Relaxed structures: HfPdCuSi2

Films of HfPdCuSi2 with (100) faces were cut to different thicknesses. Each has the bulk's composition, and bare surfaces. The in-plane lattice was held at the bulk's, and all atoms relaxed.

HfPdCuSi2 (I-4m2), relaxed in PBEsol:
{"group": "I-4m2", "cell": {"a": 3.761, "c": 10.325}, "sites": [["Cu", "2d", 0, 0.5, 0.75], ["Hf", "2a", 0, 0, 0], ["Pd", "2c", 0, 0.5, 0.25], ["Si", "4e", 0, 0, 0.3904]]}

The (100) surface of HfPdCuSi2 (I-4m2), 3.8 Å film, relaxed in r2SCAN:
10
Lattice="3.778 0 0 0 10.3621 0 0 0 14.8806" pbc="T T F"
Si 1.889 1.181 6.312
Pd 0 2.649 6.333
Si 1.889 9.082 6.478
Cu 0 7.738 6.659
Hf 1.889 5.255 7.088
Hf 0 0.074 7.792
Cu 1.889 2.557 8.222
Si 0 3.901 8.402
Pd 1.889 7.83 8.547
Si 0 6.362 8.569

The (100) surface of HfPdCuSi2 (I-4m2), 3.8 Å film, relaxed in PBEsol:
10
Lattice="3.7609 0 0 0 10.3255 0 0 0 14.8806" pbc="T T F"
Si 1.88 1.204 6.333
Pd 0 2.666 6.386
Si 1.88 9.051 6.423
Cu 0 7.69 6.602
Hf 1.88 5.203 7.076
Hf 0 0.04 7.804
Cu 1.88 2.528 8.278
Si 0 3.889 8.458
Si 0 6.366 8.547
Pd 1.88 7.828 8.495

The (100) surface of HfPdCuSi2 (I-4m2), 5.6 Å film, relaxed in r2SCAN:
15
Lattice="3.778 0 0 0 10.3621 0 0 0 16.7612" pbc="T T F"
Si 1.889 9.209 6.309
Si 1.889 1.106 6.373
Pd 0 2.577 6.495
Cu 0 7.867 6.522
Hf 1.889 5.164 6.884
Cu 1.889 2.421 8.381
Si 0 3.98 8.381
Si 0 6.393 8.381
Pd 1.889 7.903 8.381
Hf 0 10.351 8.381
Hf 1.889 5.164 9.877
Cu 0 7.867 10.239
Pd 0 2.577 10.267
Si 1.889 1.106 10.389
Si 1.889 9.209 10.453

The (100) surface of HfPdCuSi2 (I-4m2), 5.6 Å film, relaxed in PBEsol:
15
Lattice="3.7609 0 0 0 10.3255 0 0 0 16.7612" pbc="T T F"
Si 1.88 9.155 6.293
Si 1.88 1.105 6.38
Pd 0 2.563 6.506
Cu 0 7.811 6.509
Hf 1.88 5.172 6.883
Cu 1.88 2.42 8.381
Si 0 3.979 8.381
Si 0 6.387 8.381
Pd 1.88 7.901 8.381
Hf 0 10.306 8.381
Hf 1.88 5.172 9.879
Pd 0 2.563 10.256
Cu 0 7.811 10.252
Si 1.88 1.105 10.381
Si 1.88 9.155 10.469

The (100) surface of HfPdCuSi2 (I-4m2), 7.5 Å film, relaxed in r2SCAN:
20
Lattice="3.778 0 0 0 10.3621 0 0 0 18.6418" pbc="T T F"
Si 1.889 0.805 6.51
Pd 0 2.151 6.496
Si 1.889 8.875 6.491
Cu 0 7.699 6.781
Hf 1.889 5.79 6.861
Cu 1.889 2.951 7.997
Si 0 4.241 7.966
Hf 0 10.167 8.4
Si 0 6.432 8.799
Pd 1.889 7.88 8.81
Si 1.889 1.251 9.843
Pd 0 2.699 9.832
Hf 1.889 4.986 10.241
Cu 0 8.132 10.645
Si 1.889 9.422 10.676
Hf 0 0.609 11.781
Cu 1.889 2.518 11.861
Si 0 5.986 12.132
Pd 1.889 7.332 12.145
Si 0 3.694 12.151

The (100) surface of HfPdCuSi2 (I-4m2), 7.5 Å film, relaxed in PBEsol:
20
Lattice="3.7609 0 0 0 10.3255 0 0 0 18.6418" pbc="T T F"
Pd 0 2.148 6.538
Si 1.88 8.833 6.504
Si 1.88 0.807 6.581
Cu 0 7.662 6.802
Hf 1.88 5.766 6.871
Cu 1.88 2.966 8.007
Si 0 4.235 7.964
Hf 0 10.116 8.417
Si 0 6.409 8.824
Pd 1.88 7.847 8.82
Si 1.88 1.246 9.818
Pd 0 2.684 9.822
Hf 1.88 4.954 10.225
Cu 0 8.129 10.635
Si 1.88 9.398 10.677
Hf 0 0.603 11.771
Cu 1.88 2.5 11.84
Si 0 3.67 12.138
Si 0 5.97 12.061
Pd 1.88 7.311 12.104
